Relaxed structures: Fd-3m Ge(100) on R-3m KLaTe2(01-12)

5 cells of Ge(100) on 2 of KLaTe2(01-12), with [031] along [01-1-1]; the film is strained by +4.9% and −4.7% in the plane and +0.2% along its normal. The learned potential PET-MAD placed the film on the substrate, for up to three pairs of terminations. DFT then relaxed up to 6 Å on each side of the interface, with the rest of the substrate held and the rest of the film rigid, and the same atoms of each slab alone.

The strained slab of Fd-3m Ge(100) alone (Ge80H10), relaxed in r2SCAN+rVV10:
90
Lattice="0 8.5285 0 -9.3835 0 0 0 0 35.84" pbc="T T F"
Ge -9.205 1.688 6.736
Ge -4.029 0.918 6.752
Ge -2.272 6.435 7.059
Ge -5.237 3.017 7.483
Ge -8.001 8.18 7.524
Ge -1.924 1.318 8.213
Ge -7.622 2.912 8.267
Ge -3.671 4.754 8.325
Ge -0.121 6.393 8.302
Ge -5.621 8.239 8.277
Ge -8.48 4.701 9.733
Ge -4.809 6.423 9.734
Ge -2.753 3.012 9.787
Ge -1.136 8.141 9.794
Ge -6.617 1.314 9.882
Ge -8.567 0.442 11.175
Ge -4.682 2.185 11.178
Ge -0.951 3.889 11.186
Ge -6.646 5.566 11.15
Ge -2.949 7.25 11.183
Ge -3.819 0.457 12.635
Ge -0.066 2.163 12.635
Ge -5.696 3.868 12.635
Ge -1.943 5.574 12.635
Ge -7.573 7.28 12.635
Ge -1.943 1.31 14.008
Ge -7.573 3.016 14.008
Ge -3.82 4.722 14.008
Ge -0.066 6.427 14.008
Ge -5.696 8.133 14.008
Ge -6.635 1.31 15.47
Ge -2.881 3.015 15.47
Ge -8.511 4.721 15.47
Ge -4.758 6.427 15.47
Ge -1.004 8.132 15.47
Ge -8.511 0.458 16.844
Ge -4.758 2.163 16.844
Ge -1.005 3.869 16.844
Ge -6.635 5.575 16.844
Ge -2.881 7.28 16.844
Ge -3.819 0.457 18.306
Ge -0.066 2.163 18.306
Ge -5.696 3.868 18.306
Ge -1.943 5.574 18.306
Ge -7.573 7.28 18.306
Ge -1.943 1.31 19.68
Ge -7.573 3.016 19.68
Ge -3.82 4.722 19.68
Ge -0.066 6.427 19.68
Ge -5.696 8.133 19.68
Ge -6.635 1.31 21.142
Ge -2.881 3.015 21.142
Ge -8.511 4.721 21.142
Ge -4.758 6.427 21.142
Ge -1.004 8.132 21.142
Ge -8.511 0.458 22.516
Ge -4.758 2.163 22.516
Ge -1.005 3.869 22.516
Ge -6.635 5.575 22.516
Ge -2.881 7.28 22.516
Ge -3.817 0.459 23.979
Ge -0.064 2.164 23.979
Ge -5.694 3.87 23.979
Ge -1.94 5.576 23.979
Ge -7.57 7.282 23.979
Ge -1.938 1.31 25.354
Ge -7.568 3.016 25.354
Ge -3.815 4.721 25.354
Ge -0.061 6.427 25.354
Ge -5.691 8.133 25.354
Ge -6.628 1.311 26.809
Ge -2.874 3.016 26.809
Ge -8.504 4.722 26.809
Ge -4.751 6.428 26.809
Ge -0.997 8.133 26.809
Ge -8.505 0.462 28.151
Ge -4.752 2.168 28.151
Ge -0.998 3.873 28.151
Ge -6.628 5.579 28.151
Ge -2.875 7.285 28.151
H -4.401 1.043 29.107
H -8.866 1.586 29.102
H -0.647 2.749 29.107
H -5.112 3.292 29.102
H -6.278 4.455 29.107
H -1.359 4.997 29.102
H -2.524 6.161 29.107
H -6.989 6.703 29.102
H -8.154 7.866 29.107
H -3.236 8.409 29.102
